Relaxed structures: P63/mmc MoS2(0001) on P63/mmc MoSe2(0001)

7 cells of MoS2(0001) on 7 of MoSe2(0001), with [5-1-40] along [5-4-10]; the film is strained by +4.3% and +4.3% in the plane and −1.7% along its normal. The learned potential PET-MAD placed the film on the substrate, for up to three pairs of terminations. DFT then relaxed up to 6 Å on each side of the interface, with the rest of the substrate held and the rest of the film rigid, and the same atoms of each slab alone.

The interface (56 Mo, 56 S and 56 Se atoms), relaxed in r2SCAN+rVV10:
168
Lattice="-1.655 8.5995 0 -6.6199 -5.733 0 0 0 61.44" pbc="T T F"
Se -6.615 -1.911 6.881
Se -3.305 -1.911 6.881
Se -4.96 0.955 6.881
Se -1.65 0.955 6.881
Se -6.615 3.822 6.881
Se -3.305 3.822 6.881
Se -1.65 6.688 6.881
Mo -6.617 -3.823 8.536
Mo -4.962 -0.956 8.536
Mo -1.652 -0.956 8.536
Mo -6.617 1.91 8.536
Mo -3.307 1.91 8.536
Mo -4.962 4.777 8.536
Mo -1.652 4.777 8.536
Se -6.617 -1.912 10.185
Se -3.307 -1.912 10.185
Se -4.962 0.954 10.185
Se -1.653 0.954 10.185
Se -6.617 3.821 10.185
Se -3.308 3.821 10.185
Se -1.653 6.687 10.185
Se -6.62 -3.822 13.469
Se -4.965 -0.955 13.469
Se -1.655 -0.956 13.469
Se -6.62 1.911 13.469
Se -3.31 1.911 13.469
Se -4.965 4.777 13.469
Se -1.655 4.777 13.469
Mo -6.62 -1.911 15.129
Mo -3.31 -1.911 15.129
Mo -4.965 0.956 15.129
Mo -1.655 0.955 15.129
Mo -6.62 3.822 15.129
Mo -3.31 3.822 15.129
Mo -1.655 6.689 15.129
Se -6.62 -3.822 16.788
Se -4.965 -0.955 16.788
Se -1.655 -0.956 16.788
Se -6.62 1.911 16.788
Se -3.31 1.911 16.788
Se -4.965 4.777 16.788
Se -1.655 4.777 16.788
Se -6.62 -1.911 20.032
Se -3.31 -1.911 20.032
Se -4.965 0.956 20.032
Se -1.655 0.955 20.032
Se -6.62 3.822 20.032
Se -3.31 3.822 20.032
Se -1.655 6.689 20.032
Mo -6.62 -3.822 21.692
Mo -4.965 -0.955 21.692
Mo -1.655 -0.956 21.692
Mo -6.62 1.911 21.692
Mo -3.31 1.911 21.692
Mo -4.965 4.777 21.692
Mo -1.655 4.777 21.692
Se -6.62 -1.911 23.351
Se -3.31 -1.911 23.351
Se -4.965 0.956 23.351
Se -1.655 0.955 23.351
Se -6.62 3.822 23.351
Se -3.31 3.822 23.351
Se -1.655 6.689 23.351
Se -6.628 -3.821 26.593
Se -4.968 -0.953 26.592
Se -1.657 -0.954 26.594
Se -6.629 1.911 26.592
Se -3.315 1.906 26.593
Se -4.969 4.778 26.591
Se -1.659 4.774 26.592
Mo -6.621 -1.911 28.249
Mo -3.312 -1.908 28.248
Mo -4.975 0.956 28.249
Mo -6.629 3.823 28.248
Mo -3.313 3.816 28.247
Mo -1.661 6.683 28.25
Mo -1.66 0.954 28.255
Se -6.625 -3.813 29.909
Se -4.966 -0.951 29.908
Se -1.653 -0.959 29.91
Se -6.634 1.914 29.905
Se -3.324 1.905 29.907
Se -4.967 4.778 29.89
Se -1.657 4.769 29.907
S -6.503 -5.093 33.296
S -6.036 -1.814 33.291
S -2.962 -0.577 33.295
S -5.546 1.465 33.294
S -2.476 2.702 33.297
S -5.087 4.743 33.312
S -2.015 5.981 33.294
Mo -4.143 -2.079 34.812
Mo -1.068 -0.852 34.812
Mo -6.739 -0.033 34.805
Mo -3.662 1.198 34.811
Mo -0.59 2.421 34.811
Mo -6.266 3.238 34.813
Mo -3.19 4.475 34.813
S -6.503 -5.087 36.326
S -6.033 -1.807 36.323
S -2.959 -0.579 36.326
S -5.556 1.464 36.324
S -2.481 2.698 36.326
S -5.085 4.744 36.328
S -2.008 5.974 36.324
S -4.139 -2.08 39.408
S -1.065 -0.851 39.408
S -6.74 -0.032 39.408
S -3.666 1.196 39.408
S -0.593 2.425 39.408
S -6.267 3.244 39.408
S -3.193 4.472 39.408
Mo -6.504 -5.083 40.928
Mo -6.031 -1.807 40.928
Mo -2.957 -0.578 40.928
Mo -5.558 1.469 40.928
Mo -2.485 2.698 40.928
Mo -5.085 4.745 40.928
Mo -2.012 5.974 40.928
S -4.14 -2.081 42.447
S -1.066 -0.852 42.447
S -6.741 -0.033 42.447
S -3.667 1.195 42.447
S -0.594 2.424 42.447
S -6.268 3.243 42.447
S -3.194 4.471 42.447
S -6.509 -5.085 45.501
S -6.036 -1.809 45.501
S -2.962 -0.58 45.501
S -5.563 1.467 45.501
S -2.489 2.696 45.501
S -5.09 4.743 45.501
S -2.017 5.972 45.501
Mo -4.144 -2.083 47.02
Mo -1.07 -0.854 47.02
Mo -6.744 -0.035 47.02
Mo -3.671 1.194 47.02
Mo -0.597 2.422 47.02
Mo -6.272 3.241 47.02
Mo -3.198 4.47 47.02
S -6.509 -5.087 48.541
S -6.036 -1.811 48.541
S -2.962 -0.582 48.541
S -5.563 1.465 48.541
S -2.49 2.694 48.541
S -5.09 4.741 48.541
S -2.017 5.97 48.541
S -4.139 -2.079 51.579
S -1.066 -0.85 51.579
S -6.74 -0.031 51.579
S -3.666 1.197 51.579
S -0.593 2.426 51.579
S -6.267 3.245 51.579
S -3.193 4.473 51.579
Mo -6.504 -5.083 53.099
Mo -6.031 -1.807 53.099
Mo -2.957 -0.578 53.099
Mo -5.558 1.469 53.099
Mo -2.485 2.698 53.099
Mo -5.085 4.745 53.099
Mo -2.012 5.974 53.099
S -4.139 -2.08 54.617
S -1.065 -0.852 54.617
S -6.74 -0.033 54.617
S -3.666 1.196 54.617
S -0.593 2.424 54.617
S -6.267 3.243 54.617
S -3.193 4.472 54.617

The strained slab of P63/mmc MoS2(0001) alone (28 Mo and 56 S atoms), relaxed in r2SCAN+rVV10:
84
Lattice="-1.655 8.5995 0 -6.6199 -5.733 0 0 0 34.56" pbc="T T F"
S -6.506 -5.089 6.626
S -6.033 -1.813 6.626
S -2.96 -0.584 6.626
S -5.56 1.463 6.626
S -2.487 2.692 6.626
S -5.088 4.739 6.626
S -2.014 5.968 6.626
Mo -4.141 -2.085 8.139
Mo -1.068 -0.856 8.139
Mo -6.742 -0.037 8.139
Mo -3.668 1.191 8.139
Mo -0.595 2.42 8.139
Mo -6.269 3.239 8.139
Mo -3.196 4.467 8.139
S -6.506 -5.089 9.654
S -6.033 -1.813 9.654
S -2.959 -0.585 9.654
S -5.56 1.463 9.654
S -2.487 2.691 9.654
S -5.087 4.739 9.654
S -2.014 5.967 9.654
S -4.139 -2.09 12.715
S -1.066 -0.862 12.715
S -6.74 -0.043 12.715
S -3.667 1.186 12.715
S -0.593 2.414 12.715
S -6.267 3.233 12.715
S -3.194 4.462 12.715
Mo -6.504 -5.093 14.234
Mo -6.031 -1.817 14.234
Mo -2.958 -0.589 14.234
Mo -5.558 1.459 14.234
Mo -2.485 2.687 14.234
Mo -5.086 4.735 14.234
Mo -2.012 5.963 14.234
S -4.14 -2.091 15.754
S -1.067 -0.863 15.754
S -6.741 -0.044 15.754
S -3.668 1.185 15.754
S -0.594 2.413 15.754
S -6.268 3.232 15.754
S -3.195 4.461 15.754
S -6.509 -5.095 18.807
S -6.036 -1.819 18.807
S -2.963 -0.591 18.807
S -5.563 1.457 18.807
S -2.49 2.685 18.807
S -5.09 4.733 18.807
S -2.017 5.961 18.807
Mo -4.144 -2.093 20.327
Mo -1.071 -0.864 20.327
Mo -6.745 -0.045 20.327
Mo -3.671 1.183 20.327
Mo -0.598 2.412 20.327
Mo -6.272 3.231 20.327
Mo -3.199 4.459 20.327
S -6.509 -5.097 21.847
S -6.036 -1.821 21.847
S -2.963 -0.593 21.847
S -5.563 1.455 21.847
S -2.49 2.683 21.847
S -5.091 4.731 21.847
S -2.017 5.959 21.847
S -4.14 -2.089 24.886
S -1.066 -0.861 24.886
S -6.74 -0.042 24.886
S -3.667 1.187 24.886
S -0.593 2.416 24.886
S -6.267 3.235 24.886
S -3.194 4.463 24.886
Mo -6.504 -5.093 26.405
Mo -6.031 -1.817 26.405
Mo -2.958 -0.588 26.405
Mo -5.558 1.459 26.405
Mo -2.485 2.688 26.405
Mo -5.086 4.735 26.405
Mo -2.012 5.963 26.405
S -4.139 -2.091 27.924
S -1.066 -0.862 27.924
S -6.74 -0.043 27.924
S -3.666 1.185 27.924
S -0.593 2.414 27.924
S -6.267 3.233 27.924
S -3.194 4.461 27.924
